Relaxed structures: R-3m MoB2(10-11) on Fm-3m LaBi(100)

6 cells of MoB2(10-11) on 6 of LaBi(100), with [1-210] along [011]; the film is strained by +3.9% and +0.1% in the plane and −0.7% along its normal. The learned potential PET-MAD placed the film on the substrate, for up to three pairs of terminations. DFT then relaxed up to 6 Å on each side of the interface, with the rest of the substrate held and the rest of the film rigid, and the same atoms of each slab alone.

The interface (120 B, 24 Bi, 24 La and 60 Mo atoms), relaxed in r2SCAN+rVV10:
228
Lattice="9.3764 0 0 0 14.0646 0 0 0 38.4" pbc="T T F"
Bi 4.684 0.016 7.072
Bi 9.372 0.016 7.072
Bi 4.684 4.704 7.072
Bi 9.372 4.704 7.072
Bi 4.684 9.392 7.072
Bi 9.372 9.392 7.072
La 2.341 2.364 7.206
La 7.029 2.364 7.206
La 2.341 7.052 7.206
La 7.029 7.052 7.206
La 2.341 11.74 7.206
La 7.029 11.74 7.206
La 4.686 0.012 10.361
La 9.375 0.012 10.361
Bi 2.337 2.354 10.418
Bi 7.026 2.354 10.418
La 4.686 4.701 10.361
La 9.375 4.701 10.361
Bi 2.337 7.042 10.418
Bi 7.026 7.042 10.418
La 4.686 9.389 10.361
La 9.375 9.389 10.361
Bi 2.337 11.73 10.418
Bi 7.026 11.73 10.418
La 7.022 2.368 13.613
Bi 4.672 0 13.675
Bi 9.372 0 13.675
La 2.334 2.396 13.715
Bi 4.676 4.718 13.696
Bi 9.368 4.718 13.696
La 2.334 7.012 13.681
La 7.022 7.05 13.692
Bi 4.676 9.4 13.687
Bi 9.368 9.399 13.686
La 2.334 11.739 13.738
La 7.022 11.728 13.695
Bi 7.013 2.202 16.719
Bi 7.014 7.224 16.932
La 0.054 0.175 16.981
La 4.595 0.177 16.981
Bi 2.324 2.665 17.044
La 0.338 9.085 16.986
La 4.312 9.083 16.985
La 5.053 4.684 17.114
La 8.973 4.683 17.113
Bi 2.325 11.805 17.116
Bi 2.324 6.473 17.218
Bi 7.011 11.705 17.571
B 2.322 7.955 19.277
B 7.01 0.788 19.43
B 5.464 7.903 19.422
B 8.555 7.904 19.42
B 0.773 0.751 19.543
B 3.871 0.751 19.543
Mo 0.817 2.956 19.533
Mo 3.828 2.956 19.534
Mo 7.01 3.019 19.48
Mo 2.322 10.159 19.501
Mo 5.493 10.116 19.577
Mo 8.527 10.116 19.577
Mo 0.813 6.265 19.831
Mo 3.831 6.265 19.831
Mo 7.01 6.256 19.793
Mo 2.322 13.208 19.84
Mo 5.503 13.209 19.922
Mo 8.518 13.209 19.922
B 5.446 1.401 20.01
B 8.574 1.401 20.01
B 0.772 8.517 19.98
B 3.872 8.517 19.981
B 2.322 1.367 20.093
B 7.01 8.483 20.071
B 5.427 4.547 20.189
B 8.593 4.547 20.189
B 2.322 4.552 20.302
B 0.74 11.58 20.355
B 3.904 11.58 20.355
B 7.01 11.585 20.441
B 0.752 4.45 21.201
B 3.892 4.451 21.201
B 7.01 4.463 21.178
B 2.322 11.493 21.266
B 5.438 11.476 21.309
B 8.582 11.476 21.309
B 5.45 0.562 21.723
B 8.569 0.562 21.723
B 0.756 7.591 21.677
B 3.887 7.591 21.677
B 7.01 7.574 21.708
B 2.322 0.549 21.754
Mo 5.458 2.783 21.95
Mo 8.562 2.783 21.95
Mo 2.322 2.77 21.969
Mo 0.777 9.807 21.978
Mo 3.867 9.808 21.978
Mo 7.01 9.795 22.002
Mo 2.322 5.897 22.294
Mo 5.452 5.891 22.283
Mo 8.568 5.891 22.283
Mo 0.768 12.93 22.335
Mo 3.875 12.93 22.335
Mo 7.01 12.939 22.355
B 0.753 1.083 22.621
B 3.89 1.083 22.621
B 7.01 1.09 22.614
B 2.322 8.107 22.597
B 5.443 8.104 22.606
B 8.577 8.103 22.606
B 0.756 4.23 22.965
B 3.887 4.23 22.965
B 7.01 4.231 22.953
B 2.322 11.252 22.995
B 5.443 11.253 23.015
B 8.577 11.253 23.015
B 2.321 4.16 23.84
B 5.449 4.159 23.834
B 8.571 4.159 23.834
B 0.764 11.186 23.855
B 3.879 11.187 23.855
B 7.01 11.187 23.865
B 0.759 0.251 24.249
B 3.884 0.251 24.249
B 7.01 0.251 24.249
B 2.321 7.283 24.249
B 5.447 7.283 24.249
B 8.572 7.283 24.249
Mo 0.759 2.455 24.517
Mo 3.884 2.455 24.517
Mo 7.01 2.455 24.517
Mo 2.321 9.487 24.517
Mo 5.447 9.487 24.517
Mo 8.572 9.487 24.517
Mo 0.759 5.593 24.906
Mo 3.884 5.593 24.906
Mo 7.01 5.593 24.906
Mo 2.321 12.625 24.906
Mo 5.447 12.625 24.906
Mo 8.572 12.625 24.906
B 2.321 0.764 25.173
B 5.447 0.764 25.173
B 8.572 0.764 25.173
B 0.759 7.796 25.173
B 3.884 7.796 25.173
B 7.01 7.796 25.173
B 2.322 3.892 25.567
B 5.447 3.892 25.567
B 8.573 3.892 25.567
B 0.759 10.924 25.567
B 3.884 10.924 25.567
B 7.01 10.924 25.567
B 0.758 3.829 26.421
B 3.884 3.829 26.421
B 7.009 3.829 26.421
B 2.321 10.861 26.421
B 5.447 10.861 26.421
B 8.572 10.861 26.421
B 0.757 6.955 26.817
B 3.883 6.955 26.817
B 7.008 6.955 26.817
B 2.32 13.987 26.817
B 5.446 13.987 26.817
B 8.571 13.987 26.817
Mo 2.324 2.137 27.1
Mo 5.449 2.137 27.1
Mo 8.575 2.137 27.1
Mo 0.761 9.17 27.1
Mo 3.886 9.17 27.1
Mo 7.012 9.17 27.1
Mo 2.321 5.271 27.445
Mo 5.446 5.271 27.445
Mo 8.572 5.271 27.445
Mo 0.758 12.303 27.445
Mo 3.883 12.303 27.445
Mo 7.009 12.303 27.445
B 0.758 0.438 27.725
B 3.883 0.438 27.725
B 7.009 0.438 27.725
B 2.32 7.471 27.725
B 5.446 7.471 27.725
B 8.571 7.471 27.725
B 0.759 3.573 28.138
B 3.885 3.573 28.138
B 7.01 3.573 28.138
B 2.322 10.605 28.138
B 5.447 10.605 28.138
B 8.573 10.605 28.138
B 2.322 3.52 29.004
B 5.447 3.52 29.004
B 8.573 3.52 29.004
B 0.759 10.552 29.004
B 3.885 10.552 29.004
B 7.01 10.552 29.004
B 2.319 6.624 29.462
B 5.444 6.624 29.462
B 8.569 6.624 29.462
B 0.756 13.657 29.462
B 3.881 13.657 29.462
B 7.007 13.657 29.462
Mo 0.762 1.876 29.643
Mo 3.888 1.876 29.643
Mo 7.013 1.876 29.643
Mo 2.325 8.909 29.643
Mo 5.451 8.909 29.643
Mo 8.576 8.909 29.643
B 2.319 0.21 29.944
B 5.444 0.21 29.944
B 8.57 0.21 29.944
Mo 0.759 4.941 29.909
Mo 3.885 4.941 29.909
Mo 7.01 4.941 29.909
B 0.756 7.242 29.944
B 3.881 7.242 29.944
B 7.007 7.242 29.944
Mo 2.322 11.974 29.909
Mo 5.448 11.974 29.909
Mo 8.573 11.974 29.909
B 2.325 3.354 30.873
B 5.45 3.354 30.873
B 8.575 3.354 30.873
B 0.762 10.386 30.873
B 3.887 10.386 30.873
B 7.013 10.386 30.873
B 0.763 3.31 31.362
B 3.888 3.31 31.362
B 7.014 3.31 31.362
B 2.325 10.343 31.362
B 5.451 10.343 31.362
B 8.576 10.343 31.362

The strained slab of R-3m MoB2(10-11) alone (120 B and 60 Mo atoms), relaxed in r2SCAN+rVV10:
180
Lattice="9.3764 0 0 0 14.0646 0 0 0 25.6" pbc="T T F"
B 0.754 0.824 6.849
B 3.88 0.824 6.849
B 7.005 0.824 6.849
B 2.317 7.856 6.849
B 5.442 7.856 6.849
B 8.568 7.856 6.849
Mo 0.754 3.041 6.964
Mo 3.88 3.041 6.964
Mo 7.005 3.041 6.964
Mo 2.317 10.073 6.964
Mo 5.442 10.073 6.964
Mo 8.568 10.073 6.964
B 2.317 1.455 7.291
B 5.442 1.455 7.291
B 8.568 1.455 7.291
Mo 0.754 6.269 7.29
Mo 3.879 6.269 7.29
Mo 7.005 6.269 7.29
B 0.754 8.488 7.291
B 3.88 8.488 7.291
B 7.005 8.488 7.291
Mo 2.317 13.302 7.29
Mo 5.442 13.302 7.29
Mo 8.568 13.302 7.29
B 2.317 4.577 7.643
B 5.442 4.577 7.643
B 8.568 4.577 7.644
B 0.754 11.61 7.643
B 3.88 11.61 7.644
B 7.005 11.61 7.643
B 0.754 4.459 8.614
B 3.88 4.459 8.614
B 7.005 4.459 8.614
B 2.317 11.492 8.614
B 5.442 11.492 8.614
B 8.568 11.492 8.614
B 2.317 0.556 9.091
B 5.442 0.557 9.091
B 8.568 0.557 9.091
B 0.754 7.589 9.091
B 3.88 7.589 9.091
B 7.005 7.589 9.091
Mo 2.317 2.789 9.348
Mo 5.442 2.789 9.348
Mo 8.568 2.789 9.348
Mo 0.754 9.822 9.348
Mo 3.88 9.822 9.348
Mo 7.005 9.822 9.348
Mo 2.317 5.911 9.714
Mo 5.442 5.911 9.714
Mo 8.568 5.911 9.714
Mo 0.754 12.943 9.714
Mo 3.88 12.944 9.714
Mo 7.005 12.944 9.714
B 0.754 1.082 9.993
B 3.88 1.082 9.993
B 7.005 1.082 9.993
B 2.317 8.115 9.993
B 5.442 8.115 9.993
B 8.568 8.115 9.993
B 0.754 4.235 10.363
B 3.88 4.235 10.363
B 7.005 4.235 10.363
B 2.317 11.268 10.363
B 5.442 11.268 10.363
B 8.568 11.268 10.363
B 2.317 4.154 11.223
B 5.442 4.154 11.223
B 8.568 4.154 11.223
B 0.754 11.187 11.223
B 3.88 11.187 11.223
B 7.005 11.187 11.223
B 0.754 0.253 11.628
B 3.88 0.253 11.628
B 7.005 0.253 11.628
B 2.317 7.285 11.628
B 5.442 7.285 11.628
B 8.568 7.285 11.628
Mo 0.754 2.457 11.896
Mo 3.88 2.457 11.896
Mo 7.005 2.457 11.896
Mo 2.317 9.489 11.896
Mo 5.442 9.489 11.896
Mo 8.568 9.489 11.896
Mo 0.754 5.595 12.285
Mo 3.88 5.595 12.285
Mo 7.005 5.595 12.285
Mo 2.317 12.627 12.285
Mo 5.442 12.627 12.285
Mo 8.568 12.627 12.285
B 2.317 0.766 12.552
B 5.442 0.766 12.552
B 8.568 0.766 12.552
B 0.754 7.799 12.552
B 3.88 7.799 12.552
B 7.005 7.799 12.552
B 2.317 3.894 12.946
B 5.442 3.894 12.946
B 8.568 3.894 12.946
B 0.754 10.927 12.946
B 3.88 10.927 12.946
B 7.005 10.927 12.946
B 0.754 3.831 13.8
B 3.879 3.831 13.8
B 7.005 3.831 13.8
B 2.317 10.863 13.8
B 5.442 10.863 13.8
B 8.568 10.863 13.8
B 0.753 6.957 14.196
B 3.878 6.957 14.196
B 7.004 6.957 14.196
B 2.316 13.99 14.196
B 5.441 13.99 14.196
B 8.566 13.99 14.196
Mo 2.319 2.14 14.479
Mo 5.444 2.14 14.479
Mo 8.57 2.14 14.479
Mo 0.756 9.172 14.479
Mo 3.882 9.172 14.479
Mo 7.007 9.172 14.479
Mo 2.316 5.273 14.824
Mo 5.441 5.273 14.824
Mo 8.567 5.273 14.824
Mo 0.753 12.306 14.824
Mo 3.879 12.306 14.824
Mo 7.004 12.306 14.824
B 0.753 0.441 15.104
B 3.878 0.441 15.104
B 7.004 0.441 15.104
B 2.316 7.473 15.104
B 5.441 7.473 15.104
B 8.567 7.473 15.104
B 0.755 3.575 15.517
B 3.88 3.575 15.517
B 7.006 3.575 15.517
B 2.317 10.607 15.517
B 5.443 10.607 15.517
B 8.568 10.607 15.517
B 2.317 3.522 16.383
B 5.443 3.522 16.383
B 8.568 3.522 16.383
B 0.754 10.554 16.383
B 3.88 10.554 16.383
B 7.005 10.554 16.383
B 2.314 6.627 16.841
B 5.439 6.627 16.841
B 8.565 6.627 16.841
B 0.751 13.659 16.841
B 3.877 13.659 16.841
B 7.002 13.659 16.841
Mo 0.758 1.879 17.022
Mo 3.883 1.879 17.022
Mo 7.009 1.879 17.022
Mo 2.32 8.911 17.022
Mo 5.446 8.911 17.022
Mo 8.571 8.911 17.022
B 2.314 0.212 17.323
B 5.44 0.212 17.323
B 8.565 0.212 17.323
Mo 0.755 4.944 17.288
Mo 3.88 4.944 17.288
Mo 7.006 4.944 17.288
B 0.751 7.244 17.323
B 3.877 7.244 17.323
B 7.002 7.244 17.323
Mo 2.318 11.976 17.288
Mo 5.443 11.976 17.288
Mo 8.569 11.976 17.288
B 2.32 3.356 18.252
B 5.446 3.356 18.252
B 8.571 3.356 18.252
B 0.757 10.389 18.252
B 3.883 10.389 18.252
B 7.008 10.389 18.252
B 0.758 3.313 18.741
B 3.884 3.313 18.741
B 7.009 3.313 18.741
B 2.321 10.345 18.741
B 5.446 10.345 18.741
B 8.572 10.345 18.741

The interface (120 B, 24 Bi, 24 La and 60 Mo atoms), relaxed in r2SCAN+rVV10:
228
Lattice="9.3764 0 0 0 14.0646 0 0 0 38.4" pbc="T T F"
Bi 4.684 0.016 7.293
Bi 9.372 0.016 7.293
Bi 4.684 4.704 7.293
Bi 9.372 4.704 7.293
Bi 4.684 9.392 7.293
Bi 9.372 9.392 7.293
La 2.341 2.364 7.428
La 7.029 2.364 7.428
La 2.341 7.052 7.428
La 7.029 7.052 7.428
La 2.341 11.74 7.428
La 7.029 11.74 7.428
La 4.686 0.012 10.582
La 9.375 0.012 10.582
Bi 2.337 2.354 10.639
Bi 7.026 2.354 10.639
La 4.686 4.701 10.582
La 9.375 4.701 10.582
Bi 2.337 7.042 10.639
Bi 7.026 7.042 10.639
La 4.686 9.389 10.582
La 9.375 9.389 10.582
Bi 2.337 11.73 10.639
Bi 7.026 11.73 10.639
Bi 4.683 9.363 13.784
Bi 9.368 9.363 13.783
La 2.337 2.298 13.933
La 7.025 2.33 13.914
La 2.336 7.013 13.908
La 7.025 7 13.928
La 7.025 11.709 13.88
Bi 4.681 4.659 13.954
Bi 9.369 4.658 13.953
La 2.337 11.727 13.983
Bi 4.707 14.049 13.956
Bi 9.343 14.049 13.955
La 0.027 9.386 16.992
La 4.639 9.38 16.995
Bi 2.329 7.077 17.226
Bi 2.333 11.845 17.238
Bi 2.33 1.855 17.281
Bi 7.017 2.499 17.262
La 0.202 4.621 17.303
La 4.463 4.628 17.303
La 4.965 13.954 17.363
La 9.07 13.955 17.362
Bi 7.026 6.983 17.517
Bi 7.018 11.49 17.479
B 5.418 2.8 19.222
B 8.612 2.798 19.222
B 2.327 3.201 19.228
B 7.014 9.76 19.187
B 0.776 9.88 19.327
B 3.875 9.881 19.325
B 2.326 6.008 19.775
B 7.015 13.087 19.759
Mo 7.015 1.239 19.947
Mo 0.81 1.273 19.947
Mo 3.843 1.273 19.947
B 5.465 5.984 19.943
B 8.562 5.984 19.938
Mo 2.327 8.325 19.925
B 0.792 13.093 19.888
B 3.86 13.093 19.886
Mo 5.5 8.229 19.993
Mo 8.53 8.229 19.994
Mo 5.425 11.333 20.212
Mo 8.604 11.333 20.212
Mo 0.711 4.302 20.33
Mo 3.942 4.302 20.332
Mo 7.014 4.288 20.28
Mo 2.326 11.369 20.264
B 0.775 6.545 20.479
B 3.877 6.546 20.479
B 2.326 13.629 20.527
B 5.454 13.605 20.458
B 8.574 13.605 20.459
B 7.015 6.538 20.593
B 5.449 2.62 20.929
B 8.58 2.62 20.929
B 2.326 2.702 20.912
B 7.014 9.696 20.906
B 0.767 9.665 20.967
B 3.886 9.665 20.966
B 0.765 2.575 21.803
B 3.887 2.575 21.803
B 7.014 2.58 21.793
B 2.326 9.634 21.812
B 5.458 9.62 21.79
B 8.571 9.62 21.79
B 0.759 5.721 22.203
B 3.893 5.721 22.204
B 7.014 5.675 22.221
B 2.326 12.732 22.181
B 5.44 12.733 22.153
B 8.589 12.733 22.154
Mo 5.456 0.883 22.44
Mo 8.573 0.883 22.44
Mo 2.326 0.899 22.468
Mo 0.769 7.928 22.459
Mo 3.883 7.928 22.459
Mo 7.015 7.909 22.452
Mo 2.326 4.017 22.837
Mo 5.463 4.004 22.838
Mo 8.565 4.004 22.837
Mo 7.014 11.041 22.791
Mo 0.762 11.052 22.818
Mo 3.89 11.052 22.817
B 2.326 6.234 23.108
B 5.45 6.224 23.116
B 8.579 6.224 23.115
B 0.759 13.262 23.099
B 3.893 13.262 23.098
B 7.014 13.255 23.084
B 0.763 2.327 23.509
B 3.889 2.327 23.509
B 7.014 2.315 23.506
B 2.326 9.36 23.516
B 5.456 9.364 23.506
B 8.573 9.364 23.506
B 2.326 2.268 24.36
B 5.452 2.268 24.36
B 8.577 2.268 24.36
B 0.763 9.301 24.36
B 3.889 9.301 24.36
B 7.014 9.301 24.36
B 2.326 5.396 24.754
B 5.451 5.396 24.754
B 8.577 5.396 24.754
B 0.763 12.429 24.754
B 3.889 12.429 24.754
B 7.014 12.429 24.754
Mo 0.763 0.568 25.021
Mo 3.889 0.568 25.021
Mo 7.014 0.568 25.021
Mo 2.326 7.601 25.021
Mo 5.451 7.601 25.021
Mo 8.577 7.601 25.021
Mo 0.763 3.706 25.41
Mo 3.889 3.706 25.41
Mo 7.014 3.706 25.41
Mo 2.326 10.739 25.41
Mo 5.451 10.739 25.41
Mo 8.577 10.739 25.41
B 0.763 5.91 25.677
B 3.889 5.91 25.677
B 7.014 5.91 25.677
B 2.326 12.942 25.677
B 5.451 12.942 25.677
B 8.577 12.942 25.677
B 2.326 2.006 26.072
B 5.452 2.006 26.072
B 8.577 2.006 26.072
B 0.763 9.038 26.072
B 3.889 9.038 26.072
B 7.014 9.038 26.072
B 0.763 1.943 26.917
B 3.889 1.943 26.917
B 7.014 1.943 26.917
B 2.326 8.975 26.917
B 5.451 8.975 26.917
B 8.577 8.975 26.917
B 0.762 5.068 27.336
B 3.888 5.068 27.336
B 7.013 5.068 27.336
B 2.325 12.1 27.336
B 5.45 12.1 27.336
B 8.576 12.1 27.336
Mo 2.328 0.244 27.595
Mo 5.453 0.244 27.595
Mo 8.579 0.244 27.595
Mo 0.765 7.276 27.595
Mo 3.891 7.276 27.595
Mo 7.016 7.276 27.595
Mo 2.326 3.379 27.96
Mo 5.451 3.379 27.96
Mo 8.577 3.379 27.96
Mo 0.763 10.411 27.96
Mo 3.888 10.411 27.96
Mo 7.014 10.411 27.96
B 2.325 5.584 28.272
B 5.451 5.584 28.272
B 8.576 5.584 28.272
B 0.762 12.617 28.272
B 3.888 12.617 28.272
B 7.013 12.617 28.272
B 0.763 1.671 28.615
B 3.889 1.671 28.615
B 7.014 1.671 28.615
B 2.326 8.704 28.615
B 5.452 8.704 28.615
B 8.577 8.704 28.615
B 2.326 1.603 29.446
B 5.451 1.603 29.446
B 8.577 1.603 29.446
B 0.763 8.635 29.446
B 3.889 8.635 29.446
B 7.014 8.635 29.446
B 2.323 4.712 30.028
B 5.448 4.712 30.028
B 8.574 4.712 30.028
B 0.76 11.744 30.028
B 3.886 11.744 30.028
B 7.011 11.744 30.028
Mo 2.329 7.026 30.172
Mo 5.455 7.026 30.172
Mo 8.58 7.026 30.172
Mo 0.766 14.058 30.172
Mo 3.892 14.058 30.172
Mo 7.017 14.058 30.172
Mo 0.761 2.954 30.433
Mo 3.887 2.954 30.433
Mo 7.012 2.954 30.433
Mo 2.324 9.986 30.433
Mo 5.449 9.986 30.433
Mo 8.575 9.986 30.433
B 0.762 5.306 30.496
B 3.887 5.306 30.496
B 7.013 5.306 30.496
B 2.325 12.339 30.496
B 5.45 12.339 30.496
B 8.576 12.339 30.496
B 2.327 1.469 31.133
B 5.453 1.469 31.133
B 8.578 1.469 31.133
B 0.765 8.501 31.133
B 3.89 8.501 31.133
B 7.016 8.501 31.133

The strained slab of R-3m MoB2(10-11) alone (120 B and 60 Mo atoms), relaxed in r2SCAN+rVV10:
180
Lattice="9.3764 0 0 0 14.0646 0 0 0 25.6" pbc="T T F"
B 2.325 2.786 6.865
B 5.451 2.786 6.865
B 8.576 2.786 6.865
B 0.763 9.818 6.865
B 3.888 9.818 6.865
B 7.013 9.818 6.865
B 2.325 5.972 7.539
B 5.451 5.972 7.538
B 8.576 5.972 7.538
B 0.763 13.004 7.539
B 3.888 13.004 7.538
B 7.014 13.004 7.538
Mo 0.763 1.265 7.553
Mo 3.888 1.265 7.553
Mo 7.014 1.265 7.553
Mo 2.325 8.297 7.553
Mo 5.451 8.297 7.553
Mo 8.576 8.297 7.553
Mo 0.763 4.247 7.838
Mo 3.888 4.247 7.838
Mo 7.013 4.247 7.838
Mo 2.325 11.28 7.838
Mo 5.451 11.28 7.838
Mo 8.576 11.28 7.838
B 0.763 6.546 8.015
B 3.888 6.546 8.015
B 7.014 6.546 8.015
B 2.325 13.578 8.015
B 5.451 13.578 8.015
B 8.576 13.578 8.015
B 2.325 2.615 8.553
B 5.451 2.615 8.553
B 8.576 2.615 8.553
B 0.763 9.648 8.553
B 3.888 9.648 8.553
B 7.014 9.648 8.553
B 0.763 2.534 9.379
B 3.888 2.534 9.379
B 7.014 2.534 9.379
B 2.325 9.566 9.379
B 5.451 9.566 9.379
B 8.576 9.566 9.379
B 0.763 5.671 9.764
B 3.888 5.671 9.764
B 7.014 5.671 9.764
B 2.325 12.703 9.764
B 5.451 12.703 9.764
B 8.576 12.703 9.764
Mo 2.325 0.846 10.052
Mo 5.451 0.846 10.052
Mo 8.576 0.846 10.052
Mo 0.763 7.878 10.052
Mo 3.888 7.878 10.052
Mo 7.014 7.878 10.052
Mo 2.325 3.978 10.402
Mo 5.451 3.978 10.402
Mo 8.576 3.978 10.402
Mo 0.763 11.011 10.402
Mo 3.888 11.011 10.402
Mo 7.013 11.011 10.402
B 2.325 6.191 10.683
B 5.451 6.191 10.683
B 8.576 6.191 10.683
B 0.763 13.223 10.683
B 3.888 13.223 10.683
B 7.014 13.223 10.683
B 0.763 2.29 11.095
B 3.888 2.29 11.095
B 7.014 2.29 11.095
B 2.326 9.323 11.095
B 5.451 9.323 11.095
B 8.576 9.323 11.095
B 2.326 2.23 11.944
B 5.451 2.23 11.944
B 8.577 2.23 11.944
B 0.763 9.262 11.944
B 3.888 9.262 11.944
B 7.014 9.262 11.944
B 2.325 5.358 12.338
B 5.451 5.358 12.338
B 8.576 5.358 12.338
B 0.762 12.39 12.338
B 3.888 12.39 12.338
B 7.013 12.39 12.338
Mo 0.763 0.529 12.605
Mo 3.888 0.529 12.605
Mo 7.014 0.529 12.605
Mo 2.325 7.562 12.605
Mo 5.451 7.562 12.605
Mo 8.576 7.562 12.605
Mo 0.763 3.668 12.994
Mo 3.888 3.668 12.994
Mo 7.013 3.668 12.994
Mo 2.325 10.7 12.994
Mo 5.451 10.7 12.994
Mo 8.576 10.7 12.994
B 0.762 5.871 13.261
B 3.888 5.871 13.261
B 7.013 5.871 13.261
B 2.325 12.904 13.261
B 5.451 12.904 13.261
B 8.576 12.904 13.261
B 2.325 1.967 13.656
B 5.451 1.967 13.656
B 8.576 1.967 13.656
B 0.763 8.999 13.656
B 3.888 8.999 13.656
B 7.014 8.999 13.656
B 0.762 1.904 14.502
B 3.888 1.904 14.502
B 7.013 1.904 14.502
B 2.325 8.936 14.502
B 5.451 8.936 14.502
B 8.576 8.936 14.502
B 0.762 5.029 14.92
B 3.887 5.029 14.92
B 7.013 5.029 14.92
B 2.324 12.061 14.92
B 5.45 12.061 14.92
B 8.575 12.061 14.92
Mo 2.327 0.205 15.18
Mo 5.453 0.205 15.18
Mo 8.578 0.205 15.18
Mo 0.765 7.238 15.18
Mo 3.89 7.238 15.18
Mo 7.015 7.238 15.18
Mo 2.325 3.341 15.545
Mo 5.451 3.341 15.545
Mo 8.576 3.341 15.545
Mo 0.762 10.373 15.545
Mo 3.888 10.373 15.545
Mo 7.013 10.373 15.545
B 2.325 5.546 15.856
B 5.45 5.546 15.856
B 8.575 5.546 15.856
B 0.762 12.578 15.856
B 3.887 12.578 15.856
B 7.013 12.578 15.856
B 0.763 1.633 16.199
B 3.888 1.633 16.199
B 7.014 1.633 16.199
B 2.326 8.665 16.199
B 5.451 8.665 16.199
B 8.576 8.665 16.199
B 2.325 1.564 17.03
B 5.451 1.564 17.03
B 8.576 1.564 17.03
B 0.762 8.596 17.03
B 3.888 8.596 17.03
B 7.013 8.596 17.03
B 2.322 4.673 17.612
B 5.448 4.673 17.612
B 8.573 4.673 17.612
B 0.76 11.705 17.612
B 3.885 11.705 17.612
B 7.011 11.705 17.612
Mo 2.328 6.987 17.756
Mo 5.454 6.987 17.756
Mo 8.579 6.987 17.756
Mo 0.766 14.019 17.756
Mo 3.891 14.019 17.756
Mo 7.017 14.019 17.756
Mo 0.761 2.915 18.017
Mo 3.886 2.915 18.017
Mo 7.012 2.915 18.017
Mo 2.323 9.948 18.017
Mo 5.449 9.948 18.017
Mo 8.574 9.948 18.017
B 0.761 5.268 18.08
B 3.887 5.268 18.08
B 7.012 5.268 18.08
B 2.324 12.3 18.08
B 5.45 12.3 18.08
B 8.575 12.3 18.08
B 2.327 1.43 18.717
B 5.452 1.43 18.717
B 8.578 1.43 18.717
B 0.764 8.462 18.717
B 3.889 8.462 18.717
B 7.015 8.462 18.717
